Relaxed structures: Fm-3m CaSe(100) on F-43m YNiBi(100)

5 cells of CaSe(100) on 4 of YNiBi(100), with [031] along [01-1]; the film is strained by −2.9% and −2.9% in the plane and +1.1% along its normal. The learned potential PET-MAD placed the film on the substrate, for up to three pairs of terminations. DFT then relaxed up to 6 Å on each side of the interface, with the rest of the substrate held and the rest of the film rigid, and the same atoms of each slab alone.

The interface (28 Bi, 35 Ca, 28 Ni, 35 Se and 28 Y atoms), relaxed in r2SCAN+rVV10:
154
Lattice="0 9.0898 0 -9.0898 0 0 0 0 56" pbc="T T F"
Ni -6.816 0.009 7.048
Ni -2.271 4.554 7.048
Bi -2.274 2.235 8.133
Bi -6.819 2.324 8.131
Bi -6.819 6.78 8.133
Bi -2.275 6.869 8.131
Y -4.523 0.007 8.274
Y -0.025 0.006 8.274
Y -9.068 4.552 8.274
Y -4.57 4.551 8.274
Ni -9.088 2.277 9.82
Ni -4.543 2.278 9.821
Ni -9.088 6.823 9.821
Ni -4.543 6.822 9.82
Bi -4.546 0.002 11.442
Bi -0.002 0.004 11.442
Y -6.817 2.272 11.403
Y -2.274 2.275 11.405
Bi -4.547 4.548 11.442
Bi -0.001 4.547 11.442
Y -6.819 6.82 11.405
Y -2.272 6.816 11.403
Ni -6.817 0 13.027
Ni -2.272 0 13.027
Ni -6.817 4.545 13.027
Ni -2.272 4.545 13.027
Y -4.545 0 14.634
Y 0 0 14.634
Bi -6.817 2.272 14.634
Bi -2.272 2.272 14.634
Y -4.545 4.545 14.634
Y 0 4.545 14.634
Bi -6.817 6.817 14.634
Bi -2.272 6.817 14.634
Ni -4.545 2.272 16.241
Ni 0 2.272 16.241
Ni -4.545 6.817 16.241
Ni 0 6.817 16.241
Bi -4.545 0 17.848
Bi 0 0 17.848
Y -6.817 2.272 17.848
Y -2.272 2.272 17.848
Bi -4.545 4.545 17.848
Bi 0 4.545 17.848
Y -6.817 6.817 17.848
Y -2.272 6.817 17.848
Ni -6.817 0 19.455
Ni -2.272 0 19.455
Ni -6.817 4.545 19.455
Ni -2.272 4.545 19.455
Y -4.545 0 21.061
Y 0 0 21.061
Bi -6.817 2.272 21.061
Bi -2.272 2.272 21.061
Y -4.545 4.545 21.061
Y 0 4.545 21.061
Bi -6.817 6.817 21.061
Bi -2.272 6.817 21.061
Ni -4.545 2.272 22.668
Ni 0 2.272 22.668
Ni -4.545 6.817 22.668
Ni 0 6.817 22.668
Bi -4.538 0.018 24.29
Y -6.818 2.268 24.29
Y -2.262 2.282 24.267
Bi -4.535 4.538 24.281
Bi -9.079 4.558 24.251
Y -6.79 6.817 24.293
Y -2.282 6.835 24.268
Bi -9.081 9.086 24.273
Ni -6.805 0.006 25.892
Ni -2.265 0.022 25.87
Ni -6.788 4.534 25.891
Ni -2.253 4.559 25.858
Y -9.052 4.572 27.389
Y -4.548 0.043 27.54
Bi -2.277 2.324 27.496
Y -4.491 4.553 27.519
Bi -2.215 6.863 27.476
Y -9.063 9.035 27.465
Bi -6.817 2.245 27.571
Bi -6.762 6.785 27.551
Ni -0.061 2.14 28.962
Ni -4.392 6.853 28.977
Se -4.95 8.739 30.605
Se -3.359 5.155 30.676
Ca -4.125 2.411 30.818
Se -1.29 1.487 30.924
Ca -2.257 7.843 30.862
Ca -7.655 0.622 31.019
Ca -6.085 6.045 31.036
Se -8.707 6.991 31.012
Se -6.894 3.368 31.074
Ca -0.545 4.267 31.117
Se -4.089 2.422 33.848
Ca -1.359 1.504 33.922
Ca -3.242 5.163 33.893
Ca -8.673 6.994 33.948
Se -2.313 7.878 33.887
Ca -4.997 8.803 33.921
Se -7.71 0.613 33.959
Ca -6.832 3.353 33.955
Se -0.514 4.257 33.979
Se -5.933 6.101 33.962
Ca -7.747 0.618 36.908
Se -1.384 1.528 36.908
Ca -4.111 2.437 36.908
Se -6.838 3.345 36.908
Ca -0.475 4.255 36.908
Se -3.202 5.163 36.908
Ca -5.929 6.072 36.908
Se -8.656 6.981 36.908
Ca -2.293 7.89 36.908
Se -5.02 8.799 36.908
Se -7.747 0.618 39.901
Ca -1.384 1.528 39.901
Se -4.111 2.437 39.901
Ca -6.838 3.345 39.901
Se -0.475 4.255 39.901
Ca -3.202 5.163 39.901
Se -5.929 6.072 39.901
Ca -8.656 6.981 39.901
Se -2.293 7.89 39.901
Ca -5.02 8.799 39.901
Ca -7.747 0.618 42.893
Se -1.384 1.528 42.893
Ca -4.111 2.437 42.893
Se -6.838 3.345 42.893
Ca -0.475 4.255 42.893
Se -3.202 5.163 42.893
Ca -5.929 6.072 42.893
Se -8.656 6.981 42.893
Ca -2.293 7.89 42.893
Se -5.02 8.799 42.893
Se -7.745 0.619 45.856
Ca -1.379 1.528 45.894
Se -4.109 2.437 45.856
Ca -6.833 3.346 45.894
Se -0.473 4.255 45.856
Ca -3.197 5.164 45.894
Se -5.927 6.073 45.856
Ca -8.651 6.982 45.894
Se -2.291 7.891 45.856
Ca -5.015 8.8 45.894
Ca -7.742 0.618 48.778
Ca -4.106 2.436 48.778
Ca -0.47 4.254 48.778
Ca -5.924 6.072 48.778
Ca -2.288 7.89 48.778
Se -1.379 1.527 48.903
Se -6.833 3.345 48.903
Se -3.197 5.163 48.903
Se -8.651 6.981 48.903
Se -5.015 8.799 48.903

The strained slab of Fm-3m CaSe(100) alone (35 Ca and 35 Se atoms), relaxed in r2SCAN+rVV10:
70
Lattice="0 9.0898 0 -9.0898 0 0 0 0 32" pbc="T T F"
Se -1.342 1.556 7.001
Se -6.795 3.375 7.002
Se -3.161 5.193 7.003
Se -8.615 7.011 7.002
Se -4.979 8.828 6.999
Ca -7.706 0.646 7.124
Ca -4.069 2.464 7.126
Ca -0.433 4.284 7.128
Ca -5.885 6.104 7.128
Ca -2.252 7.919 7.125
Se -7.708 0.648 10.045
Ca -1.344 1.556 10.001
Se -4.072 2.466 10.045
Ca -6.798 3.375 10.002
Se -0.436 4.284 10.045
Ca -3.163 5.192 10.002
Se -5.89 6.103 10.047
Ca -8.618 7.011 10.002
Se -2.255 7.92 10.045
Ca -4.981 8.829 10.003
Ca -7.709 0.649 13.006
Se -1.346 1.558 13.006
Ca -4.073 2.467 13.006
Se -6.8 3.376 13.006
Ca -0.437 4.285 13.006
Se -3.164 5.194 13.006
Ca -5.891 6.103 13.006
Se -8.618 7.012 13.006
Ca -2.255 7.921 13.006
Se -4.982 8.83 13.006
Se -7.709 0.649 15.998
Ca -1.346 1.558 15.998
Se -4.073 2.467 15.998
Ca -6.8 3.376 15.998
Se -0.437 4.285 15.998
Ca -3.164 5.194 15.998
Se -5.891 6.103 15.998
Ca -8.618 7.012 15.998
Se -2.255 7.921 15.998
Ca -4.982 8.83 15.998
Ca -7.709 0.649 18.991
Se -1.346 1.558 18.991
Ca -4.073 2.467 18.991
Se -6.8 3.376 18.991
Ca -0.437 4.285 18.991
Se -3.164 5.194 18.991
Ca -5.891 6.103 18.991
Se -8.618 7.012 18.991
Ca -2.255 7.921 18.991
Se -4.982 8.83 18.991
Se -7.706 0.649 21.953
Ca -1.341 1.558 21.992
Se -4.07 2.467 21.953
Ca -6.795 3.376 21.992
Se -0.434 4.285 21.953
Ca -3.159 5.194 21.992
Se -5.888 6.103 21.953
Ca -8.613 7.012 21.992
Se -2.252 7.921 21.953
Ca -4.977 8.83 21.992
Ca -7.704 0.648 24.875
Ca -4.068 2.466 24.875
Ca -0.432 4.284 24.875
Ca -5.886 6.102 24.875
Ca -2.25 7.92 24.875
Se -1.341 1.557 25.001
Se -6.794 3.375 25.001
Se -3.158 5.193 25.001
Se -8.612 7.011 25.001
Se -4.976 8.829 25.001
